Relaxed structures from a DFT study of interstitial B at the 1/2⟨110⟩ 60° dislocation in Ir (Fm-3m)

They can include metastable forms and reference structures, such as a clean host or a free molecule. Learned potentials proposed many of the starting structures, and made any amorphous part.

The defect in the dipole's cell (BIr630), relaxed in PBEsol with the first 414 atoms held:
631
Lattice="41.2196 0 -0.6772 1.2199 26.5685 0.7014 0 0 8.1259" pbc="T T T"
Ir 24.336 1.26 -0.314
Ir 26.027 3.374 -0.24
Ir 32.51 5.323 -0.163
Ir 27.737 5.492 -0.171
Ir 22.82 5.698 -0.175
Ir 40.429 3.069 -0.131
Ir 37.247 5.254 -0.142
Ir 34.148 7.5 -0.118
Ir 38.822 7.468 -0.115
Ir 29.502 7.641 -0.119
Ir 24.94 7.872 -0.109
Ir 20.484 8.04 -0.073
Ir 40.367 9.702 -0.11
Ir 26.536 10.019 -0.053
Ir 16.011 7.983 0.024
Ir 21.998 10.23 -0.01
Ir 23.564 12.403 0.025
Ir 17.475 10.246 0.074
Ir 19.005 12.484 0.07
Ir 15.953 14.682 0.139
Ir 20.551 14.695 0.09
Ir 22.118 16.889 0.12
Ir 12.946 10.178 0.213
Ir 14.444 12.432 0.158
Ir 11.351 14.57 0.23
Ir 11.497 7.925 0.259
Ir 9.859 12.287 0.304
Ir 23.893 25.694 0.313
Ir 8.376 9.992 0.387
Ir 5.27 12.09 0.448
Ir 6.76 14.384 0.36
Ir 3.665 16.476 0.445
Ir 2.274 7.549 0.544
Ir 6.922 7.704 0.468
Ir 3.773 9.811 0.503
Ir 2.172 14.21 0.516
Ir 2.463 0.949 0.604
Ir 3.997 3.19 0.607
Ir 0.762 5.301 0.563
Ir 5.506 5.436 0.586
Ir 0.671 11.952 0.553
Ir 7.292 1.122 0.678
Ir 8.803 3.365 0.669
Ir 10.305 5.602 0.677
Ir 12.145 1.304 0.775
Ir 17.028 1.386 0.948
Ir 13.699 3.519 0.879
Ir 21.9 1.357 1.022
Ir 18.641 3.585 1.041
Ir 23.597 3.489 1.104
Ir 15.245 5.711 1.092
Ir 34.88 5.274 1.2
Ir 39.614 5.263 1.228
Ir 30.131 5.398 1.186
Ir 25.317 5.599 1.183
Ir 20.22 5.746 1.175
Ir 36.484 7.469 1.239
Ir 41.159 7.496 1.235
Ir 31.819 7.558 1.235
Ir 27.206 7.746 1.238
Ir 18.258 8.008 1.315
Ir 22.705 7.995 1.259
Ir 38.051 9.682 1.26
Ir 28.818 9.905 1.289
Ir 24.265 10.141 1.319
Ir 3.972 20.985 1.343
Ir 19.733 10.259 1.379
Ir 25.842 12.299 1.363
Ir 21.284 12.469 1.398
Ir 22.851 14.649 1.43
Ir 5.482 23.209 1.39
Ir 6.988 25.452 1.382
Ir 13.752 7.978 1.495
Ir 15.216 10.219 1.49
Ir 16.726 12.467 1.462
Ir 13.652 14.636 1.533
Ir 18.251 14.704 1.465
Ir 15.171 16.891 1.512
Ir 19.802 16.921 1.481
Ir 12.038 19.034 1.535
Ir 16.707 19.131 1.51
Ir 21.382 19.122 1.511
Ir 8.789 21.141 1.481
Ir 13.537 21.285 1.504
Ir 18.272 21.353 1.531
Ir 10.291 23.387 1.456
Ir 15.081 23.522 1.514
Ir 11.82 25.629 1.454
Ir 12.154 12.372 1.579
Ir 9.054 14.484 1.645
Ir 10.546 16.768 1.584
Ir 7.398 18.868 1.626
Ir 23.007 21.306 1.554
Ir 19.867 23.557 1.579
Ir 16.652 25.742 1.564
Ir 21.483 25.749 1.647
Ir 9.222 7.81 1.74
Ir 10.664 10.097 1.656
Ir 7.565 12.187 1.735
Ir 5.95 16.577 1.71
Ir 6.079 9.893 1.807
Ir 4.466 14.286 1.794
Ir 0.049 0.886 1.904
Ir 1.602 3.119 1.934
Ir 3.131 5.362 1.928
Ir 4.603 7.618 1.871
Ir 1.461 9.747 1.895
Ir 2.972 12.011 1.86
Ir 4.875 1.031 1.997
Ir 6.399 3.274 1.99
Ir 7.892 5.521 1.958
Ir 9.719 1.218 2.072
Ir 11.224 3.461 2.081
Ir 14.583 1.353 2.225
Ir 19.468 1.397 2.347
Ir 16.165 3.555 2.34
Ir 12.782 5.647 2.277
Ir 24.336 1.26 2.395
Ir 21.138 3.581 2.435
Ir 26.027 3.374 2.469
Ir 32.51 5.323 2.546
Ir 27.737 5.492 2.538
Ir 17.706 5.741 2.507
Ir 22.82 5.698 2.534
Ir 40.429 3.069 2.577
Ir 37.247 5.254 2.567
Ir 34.148 7.5 2.59
Ir 38.822 7.468 2.594
Ir 29.502 7.641 2.589
Ir 24.94 7.872 2.6
Ir 20.484 8.04 2.636
Ir 40.367 9.702 2.598
Ir 16.011 7.983 2.732
Ir 26.536 10.019 2.656
Ir 21.998 10.23 2.698
Ir 23.564 12.403 2.733
Ir 4.559 25.355 2.693
Ir 17.475 10.246 2.783
Ir 19.005 12.484 2.778
Ir 15.953 14.682 2.848
Ir 20.551 14.695 2.799
Ir 17.486 16.921 2.847
Ir 22.118 16.889 2.828
Ir 6.395 21.055 2.807
Ir 11.166 21.22 2.848
Ir 7.888 23.301 2.78
Ir 12.688 23.464 2.837
Ir 9.407 25.544 2.772
Ir 12.946 10.178 2.922
Ir 14.444 12.432 2.867
Ir 11.351 14.57 2.938
Ir 12.857 16.839 2.896
Ir 9.711 18.96 2.923
Ir 14.371 19.093 2.871
Ir 19.045 19.142 2.863
Ir 15.905 21.333 2.87
Ir 20.639 21.343 2.898
Ir 17.475 23.554 2.904
Ir 14.233 25.7 2.857
Ir 11.497 7.925 2.968
Ir 9.859 12.287 3.013
Ir 8.244 16.68 2.993
Ir 22.258 23.529 2.953
Ir 23.893 25.694 3.022
Ir 19.07 25.762 2.969
Ir 8.376 9.992 3.096
Ir 6.76 14.384 3.069
Ir 5.106 18.754 3.079
Ir 6.922 7.704 3.177
Ir 3.773 9.811 3.212
Ir 5.27 12.09 3.156
Ir 2.172 14.21 3.225
Ir 3.665 16.476 3.154
Ir 2.463 0.949 3.312
Ir 3.997 3.19 3.316
Ir 0.762 5.301 3.272
Ir 5.506 5.436 3.295
Ir 2.274 7.549 3.253
Ir 0.671 11.952 3.262
Ir 7.292 1.122 3.386
Ir 8.803 3.365 3.377
Ir 10.305 5.602 3.386
Ir 12.145 1.304 3.484
Ir 13.699 3.519 3.587
Ir 17.028 1.386 3.657
Ir 21.9 1.357 3.731
Ir 18.641 3.585 3.749
Ir 23.597 3.489 3.813
Ir 15.245 5.711 3.801
Ir 34.88 5.274 3.908
Ir 39.614 5.263 3.937
Ir 30.131 5.398 3.894
Ir 25.317 5.599 3.892
Ir 20.22 5.746 3.883
Ir 36.484 7.469 3.947
Ir 41.159 7.496 3.944
Ir 31.819 7.558 3.943
Ir 27.206 7.746 3.947
Ir 18.258 8.008 4.023
Ir 22.705 7.995 3.968
Ir 38.051 9.682 3.968
Ir 28.818 9.905 3.998
Ir 24.265 10.141 4.028
Ir 19.733 10.259 4.088
Ir 25.842 12.299 4.071
Ir 21.284 12.469 4.106
Ir 22.851 14.649 4.139
Ir 3.972 20.985 4.051
Ir 5.482 23.209 4.098
Ir 6.988 25.452 4.091
Ir 13.752 7.978 4.203
Ir 15.216 10.219 4.199
Ir 16.726 12.467 4.17
Ir 13.652 14.636 4.241
Ir 18.251 14.704 4.174
Ir 15.171 16.891 4.221
Ir 19.802 16.921 4.19
Ir 12.038 19.034 4.244
Ir 16.707 19.132 4.218
Ir 21.382 19.122 4.219
Ir 8.789 21.141 4.19
Ir 13.537 21.285 4.213
Ir 18.272 21.353 4.239
Ir 10.291 23.387 4.164
Ir 15.081 23.522 4.222
Ir 11.82 25.629 4.163
Ir 12.154 12.372 4.288
Ir 10.546 16.768 4.292
Ir 7.398 18.868 4.335
Ir 23.007 21.306 4.263
Ir 19.867 23.557 4.287
Ir 16.652 25.742 4.273
Ir 9.222 7.81 4.449
Ir 10.664 10.097 4.365
Ir 7.565 12.187 4.444
Ir 9.054 14.484 4.353
Ir 5.95 16.577 4.419
Ir 21.483 25.749 4.355
Ir 6.079 9.893 4.516
Ir 4.466 14.286 4.503
Ir 0.049 0.886 4.613
Ir 1.602 3.119 4.642
Ir 3.131 5.362 4.637
Ir 4.603 7.618 4.579
Ir 1.461 9.747 4.604
Ir 2.972 12.011 4.569
Ir 4.875 1.031 4.705
Ir 6.399 3.274 4.699
Ir 7.892 5.521 4.667
Ir 9.719 1.218 4.78
Ir 11.224 3.461 4.79
Ir 14.583 1.353 4.933
Ir 16.165 3.555 5.048
Ir 12.782 5.647 4.985
Ir 24.336 1.26 5.103
Ir 19.468 1.397 5.056
Ir 21.138 3.581 5.144
Ir 26.027 3.374 5.178
Ir 27.737 5.492 5.246
Ir 17.706 5.741 5.216
Ir 22.82 5.698 5.243
Ir 40.429 3.069 5.286
Ir 32.51 5.323 5.254
Ir 37.247 5.254 5.275
Ir 34.148 7.5 5.299
Ir 38.822 7.468 5.302
Ir 29.502 7.641 5.298
Ir 24.94 7.872 5.308
Ir 20.484 8.04 5.344
Ir 40.367 9.702 5.307
Ir 16.011 7.983 5.441
Ir 26.536 10.019 5.365
Ir 21.998 10.23 5.407
Ir 23.564 12.403 5.442
Ir 4.559 25.355 5.402
Ir 17.475 10.246 5.492
Ir 19.005 12.484 5.487
Ir 20.551 14.695 5.508
Ir 22.118 16.889 5.537
Ir 6.395 21.055 5.516
Ir 7.888 23.301 5.489
Ir 12.688 23.464 5.546
Ir 9.407 25.544 5.481
Ir 12.946 10.178 5.63
Ir 14.444 12.432 5.576
Ir 11.351 14.57 5.647
Ir 15.953 14.682 5.556
Ir 12.857 16.839 5.605
Ir 17.486 16.921 5.556
Ir 9.711 18.96 5.631
Ir 14.371 19.093 5.58
Ir 19.045 19.142 5.572
Ir 11.166 21.22 5.557
Ir 15.905 21.333 5.579
Ir 20.639 21.343 5.607
Ir 17.475 23.554 5.613
Ir 14.233 25.7 5.565
Ir 11.497 7.925 5.676
Ir 9.859 12.287 5.722
Ir 8.244 16.68 5.702
Ir 22.258 23.529 5.662
Ir 23.893 25.694 5.73
Ir 19.07 25.762 5.678
Ir 8.376 9.992 5.804
Ir 6.76 14.384 5.778
Ir 5.106 18.754 5.788
Ir 6.922 7.704 5.885
Ir 3.773 9.811 5.921
Ir 5.27 12.09 5.865
Ir 2.172 14.21 5.933
Ir 3.665 16.476 5.862
Ir 2.463 0.949 6.021
Ir 3.997 3.19 6.024
Ir 0.762 5.301 5.981
Ir 5.506 5.436 6.003
Ir 2.274 7.549 5.961
Ir 0.671 11.952 5.971
Ir 7.292 1.122 6.095
Ir 8.803 3.365 6.086
Ir 10.305 5.602 6.094
Ir 12.145 1.304 6.192
Ir 13.699 3.519 6.296
Ir 17.028 1.386 6.366
Ir 21.9 1.357 6.439
Ir 23.597 3.489 6.521
Ir 18.641 3.585 6.458
Ir 15.245 5.711 6.509
Ir 34.88 5.274 6.617
Ir 39.614 5.263 6.645
Ir 30.131 5.398 6.603
Ir 25.317 5.599 6.6
Ir 20.22 5.746 6.592
Ir 36.484 7.469 6.656
Ir 41.159 7.496 6.652
Ir 31.819 7.558 6.652
Ir 27.206 7.746 6.655
Ir 18.258 8.008 6.732
Ir 22.705 7.995 6.677
Ir 38.051 9.682 6.677
Ir 28.818 9.905 6.707
Ir 24.265 10.141 6.737
Ir 19.733 10.259 6.796
Ir 25.842 12.299 6.78
Ir 21.284 12.469 6.815
Ir 22.851 14.649 6.848
Ir 3.972 20.985 6.76
Ir 5.482 23.209 6.807
Ir 6.988 25.452 6.799
Ir 13.752 7.978 6.912
Ir 15.216 10.219 6.908
Ir 16.726 12.467 6.879
Ir 18.251 14.704 6.882
Ir 15.171 16.891 6.929
Ir 19.802 16.921 6.899
Ir 16.707 19.132 6.927
Ir 21.382 19.122 6.928
Ir 8.789 21.141 6.899
Ir 13.537 21.285 6.922
Ir 18.272 21.353 6.948
Ir 10.291 23.387 6.873
Ir 15.081 23.522 6.931
Ir 11.82 25.629 6.871
Ir 12.154 12.372 6.997
Ir 13.652 14.636 6.95
Ir 10.546 16.768 7.001
Ir 7.398 18.868 7.043
Ir 12.038 19.034 6.952
Ir 23.007 21.306 6.971
Ir 19.867 23.557 6.996
Ir 16.652 25.742 6.982
Ir 10.664 10.097 7.074
Ir 9.054 14.484 7.062
Ir 5.95 16.577 7.128
Ir 21.483 25.749 7.064
Ir 9.222 7.81 7.158
Ir 6.079 9.893 7.224
Ir 7.565 12.187 7.153
Ir 4.466 14.286 7.211
Ir 0.049 0.886 7.322
Ir 3.131 5.362 7.346
Ir 4.603 7.618 7.288
Ir 1.461 9.747 7.313
Ir 2.972 12.011 7.277
Ir 4.875 1.031 7.414
Ir 1.602 3.119 7.351
Ir 6.399 3.274 7.407
Ir 7.892 5.521 7.376
Ir 9.719 1.218 7.489
Ir 11.224 3.461 7.498
Ir 14.583 1.353 7.642
Ir 12.782 5.647 7.694
Ir 19.468 1.397 7.765
Ir 16.165 3.555 7.757
Ir 21.138 3.581 7.852
Ir 17.706 5.741 7.925
Ir 4.559 25.355 8.11
Ir 6.395 21.055 8.225
Ir 7.888 23.301 8.198
Ir 9.407 25.544 8.19
Ir 12.857 16.839 8.313
Ir 17.486 16.921 8.265
Ir 9.711 18.96 8.34
Ir 14.371 19.093 8.289
Ir 19.045 19.142 8.28
Ir 11.166 21.22 8.266
Ir 15.905 21.333 8.287
Ir 20.639 21.343 8.316
Ir 12.688 23.464 8.254
Ir 17.475 23.554 8.321
Ir 14.233 25.7 8.274
Ir 8.244 16.68 8.411
Ir 22.258 23.529 8.371
Ir 19.07 25.762 8.387
Ir 5.106 18.754 8.497
Ir 34.02 0.854 -0.251
Ir 29.191 1.042 -0.29
Ir 38.857 0.862 -0.178
Ir 35.641 3.053 -0.187
Ir 30.859 3.162 -0.221
Ir 35.734 9.693 -0.085
Ir 31.113 9.808 -0.073
Ir 37.291 11.899 -0.065
Ir 38.822 14.129 -0.058
Ir 40.338 16.371 -0.08
Ir 41.807 18.617 -0.068
Ir 32.69 11.98 -0.035
Ir 28.118 12.181 -0.008
Ir 34.263 14.149 -0.003
Ir 29.706 14.352 0.035
Ir 35.823 16.321 0.001
Ir 25.142 14.567 0.063
Ir 31.28 16.506 0.078
Ir 26.721 16.737 0.105
Ir 32.854 18.645 0.123
Ir 37.315 18.591 0.077
Ir 28.325 18.899 0.15
Ir 23.71 19.072 0.158
Ir 35.417 20.858 0.194
Ir 30.047 21.033 0.17
Ir 25.362 21.241 0.206
Ir 40.291 20.886 0.303
Ir 31.88 23.176 0.263
Ir 27.042 23.383 0.268
Ir 28.726 25.503 0.338
Ir 36.911 23.024 0.379
Ir 33.608 25.239 0.38
Ir 38.49 25.227 0.45
Ir 41.815 23.082 0.496
Ir 36.429 0.839 1.132
Ir 31.615 0.927 1.082
Ir 26.764 1.154 1.053
Ir 33.254 3.089 1.149
Ir 28.449 3.265 1.123
Ir 38.031 3.047 1.192
Ir 33.419 9.736 1.275
Ir 34.99 11.921 1.307
Ir 39.59 11.912 1.264
Ir 30.399 12.069 1.332
Ir 36.545 14.116 1.332
Ir 41.104 14.157 1.251
Ir 38.076 16.351 1.329
Ir 2.144 25.285 1.277
Ir 31.983 14.232 1.372
Ir 27.425 14.462 1.403
Ir 33.553 16.378 1.402
Ir 29.004 16.629 1.447
Ir 35.136 18.491 1.442
Ir 39.553 18.606 1.384
Ir 24.425 16.825 1.467
Ir 30.599 18.79 1.501
Ir 26.027 18.997 1.512
Ir 37.888 20.869 1.614
Ir 32.282 20.997 1.567
Ir 27.728 21.153 1.564
Ir 29.45 23.281 1.629
Ir 24.646 23.47 1.613
B 34.077 20.215 1.736
Ir 34.34 22.967 1.675
Ir 31.151 25.39 1.704
Ir 26.306 25.608 1.682
Ir 2.839 18.652 1.847
Ir 39.377 23.065 1.773
Ir 36.035 25.188 1.766
Ir 1.386 16.406 1.883
Ir 40.934 25.254 1.866
Ir 29.192 1.041 2.419
Ir 34.018 0.854 2.458
Ir 38.863 0.866 2.532
Ir 35.641 3.053 2.522
Ir 30.859 3.163 2.488
Ir 1.509 20.936 2.464
Ir 35.734 9.692 2.623
Ir 31.113 9.808 2.636
Ir 37.292 11.897 2.643
Ir 40.337 16.37 2.627
Ir 41.807 18.613 2.639
Ir 32.69 11.98 2.675
Ir 28.118 12.183 2.701
Ir 34.264 14.15 2.711
Ir 38.823 14.129 2.651
Ir 29.705 14.35 2.742
Ir 35.818 16.334 2.741
Ir 3.056 23.121 2.67
Ir 25.142 14.567 2.772
Ir 31.279 16.5 2.779
Ir 26.722 16.737 2.814
Ir 37.315 18.599 2.81
Ir 32.858 18.664 2.853
Ir 28.325 18.899 2.867
Ir 23.71 19.072 2.867
Ir 30.051 21.042 2.949
Ir 25.363 21.241 2.915
Ir 35.533 20.893 3.005
Ir 40.294 20.883 3.013
Ir 31.879 23.173 3.008
Ir 27.042 23.384 2.977
Ir 28.726 25.503 3.048
Ir 36.967 23.053 3.101
Ir 33.604 25.242 3.084
Ir 41.814 23.082 3.205
Ir 38.512 25.24 3.163
Ir 36.433 0.844 3.841
Ir 31.615 0.925 3.79
Ir 26.764 1.154 3.76
Ir 28.448 3.267 3.831
Ir 38.032 3.048 3.902
Ir 33.254 3.089 3.858
Ir 33.42 9.736 3.984
Ir 34.991 11.919 4.016
Ir 39.59 11.912 3.972
Ir 30.399 12.071 4.042
Ir 36.545 14.113 4.042
Ir 41.104 14.156 3.96
Ir 38.081 16.347 4.038
Ir 2.143 25.285 3.986
Ir 31.982 14.236 4.08
Ir 27.427 14.463 4.112
Ir 33.546 16.406 4.112
Ir 39.557 18.6 4.094
Ir 29.008 16.629 4.156
Ir 24.424 16.825 4.176
Ir 35.083 18.57 4.201
Ir 30.616 18.786 4.207
Ir 26.025 18.998 4.221
Ir 32.497 20.931 4.29
Ir 37.928 20.858 4.341
Ir 27.722 21.154 4.283
Ir 29.45 23.284 4.341
Ir 24.644 23.471 4.321
Ir 34.349 22.994 4.377
Ir 31.151 25.39 4.417
Ir 26.306 25.608 4.391
Ir 39.378 23.063 4.492
Ir 36.045 25.2 4.472
Ir 1.386 16.406 4.59
Ir 2.84 18.652 4.555
Ir 40.933 25.254 4.576
Ir 29.187 1.048 5.127
Ir 34.021 0.859 5.167
Ir 38.856 0.86 5.24
Ir 35.641 3.053 5.23
Ir 30.859 3.162 5.197
Ir 1.513 20.938 5.174
Ir 35.734 9.691 5.332
Ir 31.113 9.809 5.344
Ir 40.34 16.37 5.337
Ir 41.812 18.613 5.346
Ir 37.293 11.894 5.352
Ir 32.691 11.982 5.382
Ir 28.118 12.181 5.41
Ir 38.824 14.128 5.36
Ir 34.259 14.156 5.416
Ir 35.82 16.341 5.433
Ir 3.061 23.122 5.379
Ir 29.706 14.352 5.451
Ir 25.143 14.568 5.48
Ir 31.282 16.508 5.493
Ir 26.722 16.737 5.523
Ir 37.313 18.597 5.506
Ir 32.856 18.655 5.553
Ir 28.33 18.895 5.57
Ir 23.708 19.072 5.575
Ir 30.115 21.051 5.63
Ir 25.354 21.241 5.624
Ir 35.324 20.859 5.651
Ir 40.322 20.886 5.73
Ir 31.899 23.161 5.701
Ir 27.038 23.385 5.685
Ir 36.889 23.012 5.795
Ir 33.61 25.251 5.795
Ir 28.725 25.505 5.756
Ir 41.82 23.087 5.916
Ir 38.484 25.221 5.869
Ir 31.616 0.924 6.5
Ir 26.764 1.155 6.471
Ir 28.448 3.266 6.541
Ir 36.433 0.843 6.55
Ir 38.032 3.048 6.61
Ir 33.253 3.09 6.567
Ir 33.42 9.736 6.692
Ir 34.991 11.92 6.723
Ir 39.59 11.912 6.682
Ir 36.545 14.115 6.742
Ir 41.104 14.156 6.669
Ir 38.083 16.349 6.745
Ir 2.145 25.286 6.695
Ir 30.399 12.071 6.75
Ir 31.981 14.235 6.788
Ir 27.427 14.464 6.821
Ir 33.548 16.399 6.826
Ir 39.558 18.607 6.8
Ir 29.008 16.628 6.864
Ir 24.424 16.825 6.884
Ir 35.085 18.552 6.866
Ir 30.614 18.786 6.921
Ir 26.025 18.998 6.929
Ir 32.544 20.929 6.973
Ir 37.901 20.856 7.018
Ir 27.719 21.153 6.969
Ir 29.452 23.285 7.045
Ir 24.645 23.471 7.031
Ir 34.357 22.997 7.09
Ir 31.148 25.395 7.119
Ir 26.306 25.608 7.099
Ir 39.369 23.061 7.192
Ir 36.042 25.199 7.183
Ir 1.386 16.406 7.301
Ir 2.84 18.652 7.265
Ir 40.931 25.252 7.284
Ir 1.517 20.939 7.881
Ir 3.062 23.123 8.088
